Relaxed structures from a DFT study of the reaction MoO2Cl2 → MoOCl2* + O* (dissociative adsorption) on bare Cu(111)

They can include metastable forms and reference structures, such as a clean host or a free molecule. Learned potentials proposed many of the starting structures, and made any amorphous part.

A slab (Cl2Cu64MoO2), relaxed in r2SCAN+rVV10 with the first 32 atoms held:
69
Lattice="10.07 0 0 -5.035 8.7209 0 0 0 22.5" pbc="T T F"
Cu 0 1.454 6
Cu 2.518 1.454 6
Cu 5.035 1.454 6
Cu 7.553 1.454 6
Cu -1.259 3.634 6
Cu 1.259 3.634 6
Cu 3.776 3.634 6
Cu 6.294 3.634 6
Cu -2.517 5.814 6
Cu 0 5.814 6
Cu 2.517 5.814 6
Cu 5.035 5.814 6
Cu -3.776 7.994 6
Cu -1.259 7.994 6
Cu 1.259 7.994 6
Cu 3.776 7.994 6
Cu 1.259 0.727 8.056
Cu 3.776 0.727 8.056
Cu 6.294 0.727 8.056
Cu 8.811 0.727 8.056
Cu 0 2.907 8.056
Cu 2.517 2.907 8.056
Cu 5.035 2.907 8.056
Cu 7.552 2.907 8.056
Cu -1.259 5.087 8.056
Cu 1.259 5.087 8.056
Cu 3.776 5.087 8.056
Cu 6.294 5.087 8.056
Cu -2.518 7.267 8.056
Cu 0 7.267 8.056
Cu 2.518 7.267 8.056
Cu 5.035 7.267 8.056
Cu 2.512 0.006 10.091
Cu 5.035 0.003 10.081
Cu 7.553 0.009 10.105
Cu 10.052 0.01 10.104
Cu 1.232 2.176 10.128
Cu 3.773 2.185 10.088
Cu 6.309 2.183 10.139
Cu 8.805 2.183 10.107
Cu 5.044 4.343 10.114
Cu -0.001 4.363 10.071
Cu 2.513 4.358 10.085
Cu 7.529 4.373 10.128
Cu -3.772 6.539 10.111
Cu -1.271 6.534 10.11
Cu 1.254 6.539 10.092
Cu 3.771 6.559 10.106
Cu 5.002 1.44 12.116
Cu 2.517 1.467 12.131
Cu 1.258 3.649 12.142
Cu 3.747 3.627 12.119
Cu -1.223 3.678 12.089
Cu 0.022 5.82 12.13
Cu 2.504 5.794 12.122
Cu 5.014 5.801 12.099
Cu -3.767 8.021 12.088
Cu -1.256 8.03 12.117
Cu 1.223 7.979 12.1
Cu 7.527 1.448 12.174
Cu 0.026 1.484 12.195
Cu 6.254 3.606 12.241
Cu -2.522 5.889 12.213
Cu 3.769 7.925 12.168
Cl 8.792 0.606 14.011
O 6.412 3.422 14.314
Mo -2.142 4.264 14.316
O -2.449 5.971 14.262
Cl -0.618 3.691 15.884

A slab (Cl2Cu64MoO2), relaxed in r2SCAN+rVV10 with the first 32 atoms held:
69
Lattice="10.07 0 0 -5.035 8.7209 0 0 0 22.5" pbc="T T F"
Cu 0 1.454 6
Cu 2.518 1.454 6
Cu 5.035 1.454 6
Cu 7.553 1.454 6
Cu -1.259 3.634 6
Cu 1.259 3.634 6
Cu 3.776 3.634 6
Cu 6.294 3.634 6
Cu -2.517 5.814 6
Cu 0 5.814 6
Cu 2.517 5.814 6
Cu 5.035 5.814 6
Cu -3.776 7.994 6
Cu -1.259 7.994 6
Cu 1.259 7.994 6
Cu 3.776 7.994 6
Cu 1.259 0.727 8.056
Cu 3.776 0.727 8.056
Cu 6.294 0.727 8.056
Cu 8.811 0.727 8.056
Cu 0 2.907 8.056
Cu 2.517 2.907 8.056
Cu 5.035 2.907 8.056
Cu 7.552 2.907 8.056
Cu -1.259 5.087 8.056
Cu 1.259 5.087 8.056
Cu 3.776 5.087 8.056
Cu 6.294 5.087 8.056
Cu -2.518 7.267 8.056
Cu 0 7.267 8.056
Cu 2.518 7.267 8.056
Cu 5.035 7.267 8.056
Cu 2.513 0.017 10.108
Cu 5.026 0.001 10.086
Cu 7.541 0 10.085
Cu 10.065 0.003 10.092
Cu 1.261 2.189 10.116
Cu 3.764 2.187 10.095
Cu 6.288 2.198 10.107
Cu 8.805 2.186 10.092
Cu 0.005 4.359 10.108
Cu 2.511 4.357 10.094
Cu 5.041 4.37 10.137
Cu 7.531 4.356 10.118
Cu -1.27 6.541 10.082
Cu 1.249 6.543 10.086
Cu 3.783 6.538 10.108
Cu 6.273 6.535 10.119
Cu -0.025 1.449 12.115
Cu 5.037 1.418 12.093
Cu 7.559 1.435 12.117
Cu -1.255 3.633 12.119
Cu 3.778 3.647 12.105
Cu -2.5 5.831 12.109
Cu -0.014 5.826 12.129
Cu 2.479 5.845 12.093
Cu -3.782 8.011 12.117
Cu -1.262 7.988 12.129
Cu 1.247 7.997 12.125
Cu 3.756 8.022 12.116
Cu 2.512 1.429 12.175
Cu 6.318 3.601 12.232
Cu 1.225 3.654 12.173
Cu 5.012 5.863 12.233
Cl 2.476 2.878 14.23
O 6.275 3.464 14.284
O 4.885 5.897 14.281
Mo 4.716 4.187 14.493
Cl 4.153 3.877 16.689

A slab (Cl2Cu64MoO2), relaxed in r2SCAN+rVV10 with the first 32 atoms held:
69
Lattice="10.07 0 0 -5.035 8.7209 0 0 0 22.5" pbc="T T F"
Cu 0 1.454 6
Cu 2.518 1.454 6
Cu 5.035 1.454 6
Cu 7.552 1.454 6
Cu -1.259 3.634 6
Cu 1.259 3.634 6
Cu 3.776 3.634 6
Cu 6.294 3.634 6
Cu -2.518 5.814 6
Cu 0 5.814 6
Cu 2.518 5.814 6
Cu 5.035 5.814 6
Cu -3.776 7.994 6
Cu -1.259 7.994 6
Cu 1.259 7.994 6
Cu 3.776 7.994 6
Cu 1.259 0.727 8.056
Cu 3.776 0.727 8.056
Cu 6.294 0.727 8.056
Cu 8.811 0.727 8.056
Cu 0 2.907 8.056
Cu 2.518 2.907 8.056
Cu 5.035 2.907 8.056
Cu 7.552 2.907 8.056
Cu -1.259 5.087 8.056
Cu 1.259 5.087 8.056
Cu 3.776 5.087 8.056
Cu 6.294 5.087 8.056
Cu -2.518 7.267 8.056
Cu 0 7.267 8.056
Cu 2.518 7.267 8.056
Cu 5.035 7.267 8.056
Cu 2.524 0.011 10.104
Cu 5.023 0.009 10.104
Cu 7.541 0.003 10.082
Cu 10.063 0.006 10.092
Cu 1.274 2.176 10.13
Cu 3.77 2.182 10.108
Cu 6.268 2.184 10.138
Cu 8.804 2.184 10.089
Cu 7.531 4.344 10.115
Cu -0.007 4.357 10.084
Cu 2.506 4.363 10.071
Cu 5.046 4.372 10.13
Cu 1.252 6.539 10.092
Cu 3.776 6.534 10.111
Cu 6.278 6.539 10.112
Cu -1.266 6.559 10.106
Cu 7.572 1.44 12.116
Cu -0.014 1.466 12.134
Cu -1.246 3.627 12.12
Cu 1.243 3.649 12.143
Cu 3.724 3.68 12.09
Cu -2.511 5.802 12.1
Cu -0.002 5.793 12.122
Cu 2.48 5.821 12.13
Cu -3.801 8.022 12.089
Cu 1.28 7.979 12.101
Cu 3.758 8.03 12.118
Cu 5.047 1.448 12.173
Cu 2.476 1.484 12.201
Cu 6.317 3.607 12.245
Cu 5.024 5.89 12.213
Cu -1.264 7.926 12.168
Cl 3.784 0.608 14.011
O 6.162 3.418 14.313
Mo 4.646 4.261 14.317
O 4.952 5.967 14.262
Cl 3.118 3.687 15.88

A slab (Cl2Cu64MoO2), relaxed in r2SCAN+rVV10 with the first 32 atoms held:
69
Lattice="10.07 0 0 -5.035 8.7209 0 0 0 22.5" pbc="T T F"
Cu 0 1.454 6
Cu 2.518 1.454 6
Cu 5.035 1.454 6
Cu 7.553 1.454 6
Cu -1.259 3.634 6
Cu 1.259 3.634 6
Cu 3.776 3.634 6
Cu 6.294 3.634 6
Cu -2.517 5.814 6
Cu 0 5.814 6
Cu 2.517 5.814 6
Cu 5.035 5.814 6
Cu -3.776 7.994 6
Cu -1.259 7.994 6
Cu 1.259 7.994 6
Cu 3.776 7.994 6
Cu 1.259 0.727 8.056
Cu 3.776 0.727 8.056
Cu 6.294 0.727 8.056
Cu 8.811 0.727 8.056
Cu 0 2.907 8.056
Cu 2.517 2.907 8.056
Cu 5.035 2.907 8.056
Cu 7.552 2.907 8.056
Cu -1.259 5.087 8.056
Cu 1.259 5.087 8.056
Cu 3.776 5.087 8.056
Cu 6.294 5.087 8.056
Cu -2.518 7.267 8.056
Cu 0 7.267 8.056
Cu 2.518 7.267 8.056
Cu 5.035 7.267 8.056
Cu 2.522 0.008 10.079
Cu 5.041 0.001 10.086
Cu 1.254 2.185 10.088
Cu 3.781 2.187 10.091
Cu 6.303 2.187 10.111
Cu 8.8 2.189 10.109
Cu 5.042 4.342 10.082
Cu -0.018 4.355 10.12
Cu 2.521 4.374 10.084
Cu -3.761 6.535 10.079
Cu -1.282 6.532 10.131
Cu 1.257 6.54 10.085
Cu 3.763 6.559 10.077
Cu 5.01 8.715 10.104
Cu 7.568 0.005 10.157
Cu -2.524 4.376 10.15
Cu 5.001 5.801 12.019
Cu 4.999 1.439 12.112
Cu 0.033 1.46 12.099
Cu 2.514 1.466 12.126
Cu 1.271 3.646 12.12
Cu 3.742 3.63 12.119
Cu 0.01 5.827 12.122
Cu 2.507 5.813 12.134
Cu -3.764 8.022 12.062
Cu -1.251 8.018 12.122
Cu 1.238 7.973 12.119
Cu 7.546 1.372 12.211
Cu -1.199 3.677 12.216
Cu 6.2 3.671 12.226
Cu -2.55 5.872 12.297
Cu 3.795 7.954 12.293
O 7.548 2.904 13.278
Mo 5.21 6.298 14.352
Cl -2.57 6.245 14.719
Cl 4.065 8.28 14.719
O 4.411 5.017 15.04

A slab (Cl2Cu64MoO2), relaxed in r2SCAN+rVV10 with the first 32 atoms held:
69
Lattice="10.07 0 0 -5.035 8.7209 0 0 0 22.5" pbc="T T F"
Cu 0 1.454 6
Cu 2.518 1.454 6
Cu 5.035 1.454 6
Cu 7.553 1.454 6
Cu -1.259 3.634 6
Cu 1.259 3.634 6
Cu 3.776 3.634 6
Cu 6.294 3.634 6
Cu -2.517 5.814 6
Cu 0 5.814 6
Cu 2.517 5.814 6
Cu 5.035 5.814 6
Cu -3.776 7.994 6
Cu -1.259 7.994 6
Cu 1.259 7.994 6
Cu 3.776 7.994 6
Cu 1.259 0.727 8.056
Cu 3.776 0.727 8.056
Cu 6.294 0.727 8.056
Cu 8.811 0.727 8.056
Cu 0 2.907 8.056
Cu 2.517 2.907 8.056
Cu 5.035 2.907 8.056
Cu 7.552 2.907 8.056
Cu -1.259 5.087 8.056
Cu 1.259 5.087 8.056
Cu 3.776 5.087 8.056
Cu 6.294 5.087 8.056
Cu -2.518 7.267 8.056
Cu 0 7.267 8.056
Cu 2.518 7.267 8.056
Cu 5.035 7.267 8.056
Cu 5.03 -0.001 10.081
Cu 10.063 -0.001 10.125
Cu -1.255 2.175 10.107
Cu 1.242 2.178 10.111
Cu 3.771 2.188 10.094
Cu 6.285 2.194 10.111
Cu -0.008 4.367 10.089
Cu 2.52 4.368 10.09
Cu 5.037 4.352 10.086
Cu 7.526 4.365 10.119
Cu -1.267 6.539 10.101
Cu 1.258 6.539 10.094
Cu -3.783 6.561 10.104
Cu 3.778 6.553 10.109
Cu -2.538 8.717 10.119
Cu 2.523 8.714 10.104
Cu 5.012 1.423 12.117
Cu 7.529 1.446 12.097
Cu 2.536 1.48 12.116
Cu 3.756 3.648 12.13
Cu -1.258 3.661 12.105
Cu 1.257 3.661 12.123
Cu 0.004 5.821 12.121
Cu 2.508 5.813 12.136
Cu 5.03 5.802 12.098
Cu -1.253 8.006 12.125
Cu 1.238 7.986 12.121
Cu -0.003 1.516 12.179
Cu 6.284 3.579 12.224
Cu -2.513 5.844 12.154
Cu -3.766 7.996 12.203
Cu 3.731 7.984 12.186
Cl 9.997 0.118 14.032
O 6.184 3.473 14.275
Mo 5.811 5.173 14.384
Cl -2.404 6.33 15.057
O 4.431 5.465 15.303

A slab (Cl2Cu64MoO2), relaxed in r2SCAN+rVV10 with the first 32 atoms held:
69
Lattice="10.07 0 0 -5.035 8.7209 0 0 0 22.5" pbc="T T F"
Cu 0 1.454 6
Cu 2.518 1.454 6
Cu 5.035 1.454 6
Cu 7.553 1.454 6
Cu -1.259 3.634 6
Cu 1.259 3.634 6
Cu 3.776 3.634 6
Cu 6.294 3.634 6
Cu -2.517 5.814 6
Cu 0 5.814 6
Cu 2.517 5.814 6
Cu 5.035 5.814 6
Cu -3.776 7.994 6
Cu -1.259 7.994 6
Cu 1.259 7.994 6
Cu 3.776 7.994 6
Cu 1.259 0.727 8.056
Cu 3.776 0.727 8.056
Cu 6.294 0.727 8.056
Cu 8.811 0.727 8.056
Cu 0 2.907 8.056
Cu 2.517 2.907 8.056
Cu 5.035 2.907 8.056
Cu 7.552 2.907 8.056
Cu -1.259 5.087 8.056
Cu 1.259 5.087 8.056
Cu 3.776 5.087 8.056
Cu 6.294 5.087 8.056
Cu -2.518 7.267 8.056
Cu 0 7.267 8.056
Cu 2.518 7.267 8.056
Cu 5.035 7.267 8.056
Cu 2.512 0.007 10.091
Cu 5.035 0.003 10.081
Cu 7.553 0.01 10.104
Cu 10.052 0.01 10.103
Cu 1.232 2.177 10.128
Cu 3.773 2.185 10.088
Cu 6.309 2.183 10.139
Cu 8.805 2.183 10.108
Cu 5.044 4.343 10.114
Cu -0.001 4.364 10.072
Cu 2.513 4.358 10.085
Cu 7.529 4.373 10.129
Cu -3.772 6.539 10.111
Cu -1.271 6.534 10.11
Cu 1.254 6.539 10.091
Cu 3.772 6.559 10.105
Cu 5.001 1.441 12.115
Cu 2.516 1.468 12.131
Cu 3.747 3.628 12.119
Cu -1.222 3.68 12.091
Cu 1.258 3.65 12.142
Cu 0.022 5.821 12.13
Cu 2.505 5.795 12.121
Cu 5.014 5.803 12.099
Cu -3.767 8.023 12.088
Cu -1.255 8.031 12.117
Cu 1.223 7.98 12.1
Cu 7.527 1.448 12.175
Cu 0.026 1.485 12.196
Cu 6.254 3.608 12.244
Cu -2.522 5.892 12.21
Cu 3.768 7.927 12.167
Cl 8.791 0.607 14.01
O 6.404 3.427 14.313
Mo -2.148 4.267 14.316
O -2.452 5.974 14.261
Cl -0.633 3.691 15.89

A slab (Cl2Cu64MoO2), relaxed in r2SCAN+rVV10 with the first 32 atoms held:
69
Lattice="10.07 0 0 -5.035 8.7209 0 0 0 22.5" pbc="T T F"
Cu 0 1.454 6
Cu 2.518 1.454 6
Cu 5.035 1.454 6
Cu 7.553 1.454 6
Cu -1.259 3.634 6
Cu 1.259 3.634 6
Cu 3.776 3.634 6
Cu 6.294 3.634 6
Cu -2.517 5.814 6
Cu 0 5.814 6
Cu 2.517 5.814 6
Cu 5.035 5.814 6
Cu -3.776 7.994 6
Cu -1.259 7.994 6
Cu 1.259 7.994 6
Cu 3.776 7.994 6
Cu 1.259 0.727 8.056
Cu 3.776 0.727 8.056
Cu 6.294 0.727 8.056
Cu 8.811 0.727 8.056
Cu 0 2.907 8.056
Cu 2.517 2.907 8.056
Cu 5.035 2.907 8.056
Cu 7.552 2.907 8.056
Cu -1.259 5.087 8.056
Cu 1.259 5.087 8.056
Cu 3.776 5.087 8.056
Cu 6.294 5.087 8.056
Cu -2.518 7.267 8.056
Cu 0 7.267 8.056
Cu 2.518 7.267 8.056
Cu 5.035 7.267 8.056
Cu 2.512 0.015 10.107
Cu 5.025 0.001 10.086
Cu 7.541 0.001 10.085
Cu 10.065 0.003 10.093
Cu 1.261 2.189 10.115
Cu 3.764 2.186 10.094
Cu 6.288 2.197 10.107
Cu 8.805 2.186 10.092
Cu 0.005 4.359 10.108
Cu 2.512 4.357 10.095
Cu 5.04 4.371 10.138
Cu 7.531 4.357 10.117
Cu -1.27 6.542 10.082
Cu 1.249 6.543 10.086
Cu 3.783 6.538 10.109
Cu 6.272 6.535 10.12
Cu -0.024 1.45 12.115
Cu 5.035 1.42 12.096
Cu 7.558 1.436 12.116
Cu -1.254 3.634 12.118
Cu 3.78 3.641 12.107
Cu -2.501 5.833 12.109
Cu -0.015 5.828 12.129
Cu 2.479 5.847 12.091
Cu -3.783 8.012 12.118
Cu -1.264 7.99 12.13
Cu 1.246 7.998 12.126
Cu 3.756 8.023 12.117
Cu 2.51 1.43 12.17
Cu 6.318 3.603 12.229
Cu 1.226 3.655 12.175
Cu 5.01 5.863 12.237
Cl 2.448 2.934 14.233
O 6.3 3.477 14.275
O 4.863 5.882 14.289
Mo 4.727 4.169 14.495
Cl 4.201 3.805 16.691

A slab (Cl2Cu64MoO2), relaxed in r2SCAN+rVV10 with the first 32 atoms held:
69
Lattice="10.07 0 0 -5.035 8.7209 0 0 0 22.5" pbc="T T F"
Cu 0 1.454 6
Cu 2.518 1.454 6
Cu 5.035 1.454 6
Cu 7.552 1.454 6
Cu -1.259 3.634 6
Cu 1.259 3.634 6
Cu 3.776 3.634 6
Cu 6.294 3.634 6
Cu -2.518 5.814 6
Cu 0 5.814 6
Cu 2.518 5.814 6
Cu 5.035 5.814 6
Cu -3.776 7.994 6
Cu -1.259 7.994 6
Cu 1.259 7.994 6
Cu 3.776 7.994 6
Cu 1.259 0.727 8.056
Cu 3.776 0.727 8.056
Cu 6.294 0.727 8.056
Cu 8.811 0.727 8.056
Cu 0 2.907 8.056
Cu 2.518 2.907 8.056
Cu 5.035 2.907 8.056
Cu 7.552 2.907 8.056
Cu -1.259 5.087 8.056
Cu 1.259 5.087 8.056
Cu 3.776 5.087 8.056
Cu 6.294 5.087 8.056
Cu -2.518 7.267 8.056
Cu 0 7.267 8.056
Cu 2.518 7.267 8.056
Cu 5.035 7.267 8.056
Cu 2.506 0.005 10.084
Cu 5.025 0.005 10.092
Cu 10.064 0.001 10.089
Cu 1.258 2.205 10.128
Cu 3.768 2.178 10.071
Cu 6.283 2.194 10.11
Cu 8.808 2.181 10.093
Cu 0.006 4.371 10.104
Cu 2.511 4.364 10.106
Cu 5.046 4.375 10.129
Cu 7.538 4.358 10.112
Cu -1.252 6.536 10.106
Cu 1.255 6.535 10.107
Cu 3.761 6.525 10.14
Cu 6.264 6.541 10.114
Cu 2.509 8.718 10.083
Cu -0.003 1.448 12.132
Cu 2.516 1.447 12.143
Cu 5.016 1.432 12.13
Cu 7.567 1.433 12.117
Cu -1.255 3.612 12.089
Cu 3.783 3.581 12.087
Cu -2.534 5.839 12.102
Cu -3.783 8.023 12.12
Cu -1.285 8.017 12.123
Cu 1.248 8.032 12.101
Cu 3.766 8.03 12.116
Cu 1.258 3.597 12.195
Cu 6.346 3.6 12.211
Cu 2.51 5.837 12.173
Cu -0.071 5.856 12.168
Cu 5.016 5.861 12.247
Cl 1.147 5.166 14.01
O 6.382 3.494 14.261
Mo 4.751 4.081 14.315
O 4.775 5.815 14.314
Cl 3.489 3.044 15.877
